Relaxed structures from a DFT study of atomic N adsorbed on hydroxylated monoclinic ZrO2(-111), with 4.5 bridging OH per nm²

They can include metastable forms and reference structures, such as a clean host or a free molecule. Learned potentials proposed many of the starting structures, and made any amorphous part.

A slab (H12NO78Zr36, net moment 1 μB), relaxed in r2SCAN+rVV10 with the first 45 atoms held:
127
Lattice="11.9703 0 0 -4.9808 11.1149 0 0 0 27" pbc="T T F"
H 0.136 2.003 5.001
H 6.455 5.707 5.001
H 0.808 9.414 5
H 7.439 2.711 5.131
H 1.79 6.416 5.131
H -3.862 10.115 5.135
O -0.314 2.757 5.399
O 6.005 6.461 5.4
O 0.357 10.167 5.4
O 7.946 3.331 5.665
O 2.297 7.037 5.664
O -3.355 10.739 5.665
O 10.665 0.424 6.316
O 5.014 4.129 6.315
O -0.636 7.834 6.316
O 4.149 0.677 6.63
O 8.146 0.699 6.563
Zr 9.684 2.355 6.648
O -1.501 4.382 6.631
O 2.496 4.404 6.561
Zr 4.033 6.059 6.648
O -3.155 8.109 6.562
O 4.819 8.087 6.63
Zr -1.617 9.764 6.647
Zr 3.741 2.632 7.046
Zr -1.91 6.337 7.046
Zr 4.411 10.042 7.046
Zr 6.226 0.108 7.101
Zr 0.575 3.813 7.1
Zr 6.894 7.518 7.101
O 1.75 2.014 7.175
O 8.07 5.719 7.178
O 2.42 9.424 7.178
Zr 0.501 0.4 7.405
Zr 6.821 4.106 7.405
Zr 1.17 7.811 7.405
O 5.89 2.14 7.743
O 0.24 5.845 7.743
O 6.559 9.55 7.743
O -0.659 2.231 8.026
O 5.661 5.936 8.027
O 0.011 9.641 8.027
O 8.57 3.07 8.241
O 2.919 6.775 8.241
O -2.731 10.48 8.24
O 3.794 3.02 8.986
O -1.854 6.72 8.991
O 4.469 10.414 8.987
O 6.681 0.191 9.312
O 1.029 3.896 9.321
O 7.363 7.606 9.32
O 0.245 0.315 9.547
O 6.565 4.021 9.545
O 0.909 7.727 9.543
Zr 5.555 2.03 9.84
Zr 6.236 9.434 9.843
Zr -0.084 5.744 9.858
O 4.241 0.464 10.007
O -1.401 4.17 10.035
O 4.923 7.872 10.015
Zr -0.285 2.34 10.17
Zr 6.045 6.046 10.175
Zr 0.384 9.747 10.171
Zr 8.619 3.551 10.253
Zr 2.97 7.257 10.264
Zr -2.683 10.97 10.261
O 9.733 1.72 10.404
O 4.106 5.43 10.428
O -1.564 9.144 10.421
Zr 8.42 0.154 10.571
Zr 2.775 3.873 10.586
Zr -2.865 7.566 10.595
O 1.77 1.885 10.896
O 8.114 5.573 10.888
O 2.444 9.28 10.882
O 7.289 1.986 11.101
O 1.673 5.702 11.088
O -3.999 9.406 11.125
O 4.534 2.87 11.436
O 5.216 10.295 11.437
O -1.108 6.611 11.45
O -0.272 2.757 12.214
O 6.123 6.541 12.195
O 0.44 10.256 12.196
O 8.972 3.618 12.387
O 3.381 7.384 12.408
O -2.316 11.084 12.401
O 8.086 0.05 12.666
O 2.472 3.756 12.702
O -3.201 7.456 12.716
Zr 1.518 1.792 13.031
Zr 7.85 5.47 13.018
Zr 2.19 9.193 13.022
O 6.576 3.871 13.222
O 0.948 7.582 13.199
O 0.27 0.182 13.31
Zr 7.707 2.06 13.306
Zr -3.532 9.508 13.328
Zr 4.585 3.262 13.373
Zr 2.23 5.814 13.365
Zr -1.074 7 13.412
Zr 5.268 10.668 13.371
O 0.182 5.069 13.482
O 9.785 1.49 13.842
Zr -1.45 3.439 13.792
O 4.245 5.223 13.779
Zr 5.02 7.289 13.801
O -1.464 8.945 13.776
Zr -0.687 10.965 13.79
O 5.816 1.486 13.866
O 6.512 8.906 13.866
O 3.309 1.765 14.135
O -2.301 5.422 14.091
O 3.999 9.212 14.116
N 0.484 5.662 14.712
O 0.368 2.619 14.76
O 6.75 6.261 14.762
O 1.052 9.972 14.757
O 8.573 3.127 15.022
O -2.634 10.539 15.041
O 3.209 6.903 15.053
H 7.274 6.839 15.325
H 1.562 10.55 15.333
H 1.896 0.176 15.442
H 0.852 3.187 15.37
H 8.12 3.883 15.411
H 2.767 7.639 15.489

A slab (H12NO78Zr36, net moment 1 μB), relaxed in r2SCAN+rVV10 with the first 45 atoms held:
127
Lattice="11.9703 0 0 -4.9808 11.1149 0 0 0 27" pbc="T T F"
H 0.136 2.003 5.001
H 6.455 5.707 5.001
H 0.808 9.414 5
H 7.439 2.711 5.131
H 1.79 6.416 5.131
H -3.862 10.115 5.135
O -0.314 2.757 5.399
O 6.005 6.461 5.4
O 0.357 10.167 5.4
O 7.946 3.331 5.665
O 2.297 7.037 5.664
O -3.355 10.739 5.665
O 10.665 0.424 6.316
O 5.014 4.129 6.315
O -0.636 7.834 6.316
O 4.149 0.677 6.63
O 8.146 0.699 6.563
Zr 9.684 2.355 6.648
O -1.501 4.382 6.631
O 2.496 4.404 6.561
Zr 4.033 6.059 6.648
O -3.155 8.109 6.562
O 4.819 8.087 6.63
Zr -1.617 9.764 6.647
Zr 3.741 2.632 7.046
Zr -1.91 6.337 7.046
Zr 4.411 10.042 7.046
Zr 6.226 0.108 7.101
Zr 0.575 3.813 7.1
Zr 6.894 7.518 7.101
O 1.75 2.014 7.175
O 8.07 5.719 7.178
O 2.42 9.424 7.178
Zr 0.501 0.4 7.405
Zr 6.821 4.106 7.405
Zr 1.17 7.811 7.405
O 5.89 2.14 7.743
O 0.24 5.845 7.743
O 6.559 9.55 7.743
O -0.659 2.231 8.026
O 5.661 5.936 8.027
O 0.011 9.641 8.027
O 8.57 3.07 8.241
O 2.919 6.775 8.241
O -2.731 10.48 8.24
O 3.794 3.014 8.983
O -1.853 6.715 8.991
O 4.466 10.415 8.99
O 6.684 0.189 9.313
O 1.03 3.903 9.319
O 7.357 7.608 9.326
O 0.241 0.314 9.545
O 6.558 4.019 9.543
O 0.911 7.73 9.545
Zr 5.56 2.029 9.835
Zr 6.242 9.438 9.849
Zr -0.099 5.742 9.852
O 4.247 0.463 10.023
O -1.404 4.161 10.02
O 4.915 7.878 10.013
Zr -0.285 2.337 10.163
Zr 6.039 6.048 10.169
Zr 0.383 9.75 10.171
Zr 8.616 3.55 10.258
Zr 2.969 7.267 10.26
Zr -2.686 10.962 10.273
O 9.741 1.716 10.411
O 4.089 5.436 10.42
O -1.556 9.139 10.427
Zr 8.424 0.154 10.58
Zr 2.768 3.874 10.572
Zr -2.867 7.574 10.606
O 1.774 1.877 10.883
O 8.096 5.568 10.879
O 2.433 9.287 10.899
O 7.293 1.984 11.1
O 1.652 5.716 11.113
O -3.998 9.418 11.128
O 4.538 2.89 11.423
O 5.214 10.294 11.446
O -1.109 6.571 11.457
O -0.228 2.797 12.203
O 6.087 6.541 12.189
O 0.422 10.225 12.218
O 8.987 3.61 12.382
O 3.345 7.381 12.402
O -2.302 11.096 12.415
O 8.087 0.051 12.688
O 2.448 3.775 12.67
O -3.207 7.449 12.663
Zr 1.528 1.786 13.022
Zr 7.856 5.49 13.007
Zr 2.178 9.194 13.037
Zr 7.775 2.084 13.31
Zr 4.607 3.317 13.345
O 6.6 3.892 13.254
Zr 2.152 5.799 13.329
O 0.959 7.568 13.34
O 0.28 0.175 13.356
Zr -0.995 6.82 13.445
Zr -3.549 9.507 13.411
Zr 5.264 10.657 13.383
O 5.822 1.526 13.834
O 9.836 1.493 13.805
Zr -1.358 3.47 13.799
O 4.205 5.247 13.784
Zr 4.984 7.264 13.793
O -1.401 8.928 13.761
Zr -0.631 11.113 13.78
O 0.228 5.149 13.882
O 6.486 8.898 13.858
O 3.334 1.86 14.113
O -2.32 5.345 14.082
O 3.975 9.186 14.132
O 6.745 6.293 14.746
N -2.169 8.223 14.705
O 0.409 2.559 14.778
O 1.033 10.026 14.76
O 8.62 3.083 15.041
O 3.048 6.837 15.049
O -2.448 10.688 15.021
H 7.289 6.93 15.226
H 0.901 3.238 15.252
H 2.138 0.35 15.429
H 8.172 3.848 15.42
H 1.545 10.525 15.404
H 2.593 7.585 15.45

A slab (H12NO78Zr36, net moment 1 μB), relaxed in r2SCAN+rVV10 with the first 45 atoms held:
127
Lattice="11.9703 0 0 -4.9808 11.1149 0 0 0 27" pbc="T T F"
H 0.136 2.003 5.001
H 6.455 5.707 5.001
H 0.808 9.414 5
H 7.439 2.711 5.131
H 1.79 6.416 5.131
H -3.862 10.115 5.135
O -0.314 2.757 5.399
O 6.005 6.461 5.4
O 0.357 10.167 5.4
O 7.946 3.331 5.665
O 2.297 7.037 5.664
O -3.355 10.739 5.665
O 10.665 0.424 6.316
O 5.014 4.129 6.315
O -0.636 7.834 6.316
O 4.149 0.677 6.63
O 8.146 0.699 6.563
Zr 9.684 2.355 6.648
O -1.501 4.382 6.631
O 2.496 4.404 6.561
Zr 4.033 6.059 6.648
O -3.155 8.109 6.562
O 4.819 8.087 6.63
Zr -1.617 9.764 6.647
Zr 3.741 2.632 7.046
Zr -1.91 6.337 7.046
Zr 4.411 10.042 7.046
Zr 6.226 0.108 7.101
Zr 0.575 3.813 7.1
Zr 6.894 7.518 7.101
O 1.75 2.014 7.175
O 8.07 5.719 7.178
O 2.42 9.424 7.178
Zr 0.501 0.4 7.405
Zr 6.821 4.106 7.405
Zr 1.17 7.811 7.405
O 5.89 2.14 7.743
O 0.24 5.845 7.743
O 6.559 9.55 7.743
O -0.659 2.231 8.026
O 5.661 5.936 8.027
O 0.011 9.641 8.027
O 8.57 3.07 8.241
O 2.919 6.775 8.241
O -2.731 10.48 8.24
O 3.794 3.001 8.989
O -1.854 6.723 8.986
O 4.467 10.42 8.989
O 6.689 0.195 9.317
O 1.031 3.895 9.316
O 7.351 7.602 9.321
O 0.24 0.317 9.541
O 6.561 4.019 9.547
O 0.916 7.725 9.547
Zr 5.561 2.027 9.843
Zr -0.093 5.736 9.84
Zr 6.241 9.444 9.848
O 4.252 0.46 10.02
O -1.405 4.168 10.015
O 4.922 7.876 10.04
Zr -0.287 2.337 10.17
Zr 6.035 6.042 10.178
Zr 0.393 9.748 10.177
Zr 8.617 3.561 10.26
Zr 2.972 7.255 10.259
Zr -2.68 10.962 10.267
O 9.734 1.732 10.414
O 4.08 5.423 10.404
O -1.547 9.135 10.429
Zr 8.426 0.161 10.58
Zr 2.768 3.856 10.579
Zr -2.876 7.576 10.588
O 1.765 1.866 10.893
O 8.096 5.587 10.887
O 2.466 9.279 10.887
O 7.298 1.996 11.117
O 1.643 5.694 11.109
O -3.98 9.411 11.091
O 4.537 2.881 11.439
O -1.112 6.58 11.434
O 5.226 10.333 11.44
O -0.24 2.812 12.206
O 6.049 6.444 12.212
O 0.473 10.241 12.196
O 8.985 3.666 12.397
O 3.339 7.337 12.401
O -2.29 11.095 12.417
O 8.101 0.051 12.694
O 2.429 3.748 12.675
O -3.187 7.45 12.699
Zr 1.512 1.771 13.037
Zr 7.838 5.483 13.025
Zr 2.204 9.178 13.022
O 0.936 7.577 13.23
O 0.271 0.142 13.329
Zr 7.755 2.097 13.325
O 6.581 3.872 13.281
Zr 2.075 5.773 13.311
Zr 4.588 3.256 13.374
Zr -1.058 6.961 13.371
O 6.493 8.747 13.449
Zr -3.435 9.496 13.377
Zr 5.233 10.722 13.374
O 9.821 1.532 13.788
Zr -1.36 3.555 13.795
O 4.137 5.197 13.838
Zr 4.899 7.156 13.825
O -1.406 8.922 13.759
Zr -0.641 10.986 13.803
O 5.834 1.491 13.865
O 0.175 5.189 13.86
O 3.319 1.797 14.126
O -2.332 5.463 14.125
O 4.036 9.167 14.096
O 0.374 2.574 14.768
O 6.691 6.243 14.753
N 6.886 8.974 14.77
O 1.1 9.967 14.76
O 8.651 3.141 15.033
O 2.953 6.852 15.029
O -2.433 10.583 15.068
H 0.884 3.169 15.327
H 7.137 6.882 15.325
H 1.618 10.543 15.331
H 8.203 3.893 15.437
H 2.506 7.607 15.428
H 2.108 0.205 15.504

A slab (H12NO78Zr36, net moment 1 μB), relaxed in r2SCAN+rVV10 with the first 45 atoms held:
127
Lattice="11.9703 0 0 -4.9808 11.1149 0 0 0 27" pbc="T T F"
H 0.136 2.003 5.001
H 6.455 5.707 5.001
H 0.808 9.414 5
H 7.439 2.711 5.131
H 1.79 6.416 5.131
H -3.862 10.115 5.135
O -0.314 2.757 5.399
O 6.005 6.461 5.4
O 0.357 10.167 5.4
O 7.946 3.331 5.665
O 2.297 7.037 5.664
O -3.355 10.739 5.665
O 10.665 0.424 6.316
O 5.014 4.129 6.315
O -0.636 7.834 6.316
O 4.149 0.677 6.63
O 8.146 0.699 6.563
Zr 9.684 2.355 6.648
O -1.501 4.382 6.631
O 2.496 4.404 6.561
Zr 4.033 6.059 6.648
O -3.155 8.109 6.562
O 4.819 8.087 6.63
Zr -1.617 9.764 6.647
Zr 3.741 2.632 7.046
Zr -1.91 6.337 7.046
Zr 4.411 10.042 7.046
Zr 6.226 0.108 7.101
Zr 0.575 3.813 7.1
Zr 6.894 7.518 7.101
O 1.75 2.014 7.175
O 8.07 5.719 7.178
O 2.42 9.424 7.178
Zr 0.501 0.4 7.405
Zr 6.821 4.106 7.405
Zr 1.17 7.811 7.405
O 5.89 2.14 7.743
O 0.24 5.845 7.743
O 6.559 9.55 7.743
O -0.659 2.231 8.026
O 5.661 5.936 8.027
O 0.011 9.641 8.027
O 8.57 3.07 8.241
O 2.919 6.775 8.241
O -2.731 10.48 8.24
O 3.794 3.008 8.991
O -1.85 6.724 8.986
O 4.469 10.432 8.983
O 6.683 0.199 9.314
O 1.036 3.897 9.322
O 7.352 7.6 9.31
O 0.244 0.32 9.545
O 6.561 4.02 9.545
O 0.91 7.723 9.543
Zr 5.559 2.032 9.845
Zr -0.09 5.735 9.849
Zr 6.23 9.441 9.841
O 4.246 0.463 10.023
O -1.405 4.171 10.007
O 4.916 7.87 10.007
Zr -0.28 2.339 10.179
Zr 6.035 6.044 10.169
Zr 0.392 9.746 10.157
Zr 8.62 3.561 10.259
Zr 2.971 7.257 10.257
Zr -2.683 10.967 10.273
O 9.744 1.73 10.427
O 4.09 5.426 10.419
O -1.55 9.14 10.436
Zr 8.425 0.162 10.579
Zr 2.771 3.859 10.594
Zr -2.877 7.571 10.576
O 1.779 1.868 10.906
O 8.096 5.585 10.881
O 2.455 9.283 10.867
O 7.304 2 11.11
O 1.651 5.699 11.114
O -3.994 9.403 11.078
O 4.542 2.883 11.447
O -1.111 6.593 11.444
O 5.192 10.28 11.431
O -0.223 2.863 12.199
O 6.092 6.536 12.197
O 0.473 10.253 12.183
O 8.994 3.677 12.392
O 3.348 7.364 12.392
O -2.302 11.064 12.445
O 8.098 0.052 12.683
O 2.445 3.757 12.699
O -3.199 7.466 12.681
Zr 7.844 5.493 13.022
Zr 2.223 9.183 13.01
Zr 1.517 1.776 13.056
O 0.245 0.181 13.159
O 0.927 7.607 13.231
Zr 7.785 2.097 13.317
O 6.589 3.887 13.265
Zr 2.103 5.796 13.327
Zr -3.556 9.489 13.323
Zr 4.595 3.272 13.383
Zr -1.061 7.005 13.382
Zr 5.265 10.68 13.368
O 9.835 1.53 13.78
Zr -1.345 3.572 13.784
O 4.183 5.224 13.807
Zr 4.969 7.254 13.787
O 6.484 8.897 13.834
Zr -0.599 10.979 13.75
O 5.855 1.494 13.861
O 0.18 5.233 13.867
O -1.503 8.976 13.862
O 3.332 1.755 14.12
O -2.328 5.493 14.114
O 3.992 9.177 14.119
O 0.367 2.584 14.75
O 1.114 9.966 14.745
O 6.714 6.281 14.765
O 8.662 3.158 15.026
O 2.979 6.858 15.023
H 7.222 6.908 15.29
N -3.191 10.545 15.292
H 1.635 10.562 15.29
H 0.873 3.085 15.395
H 8.206 3.909 15.422
H 2.525 7.612 15.417
O -1.864 10.658 15.742
H 3.075 0.123 16.514
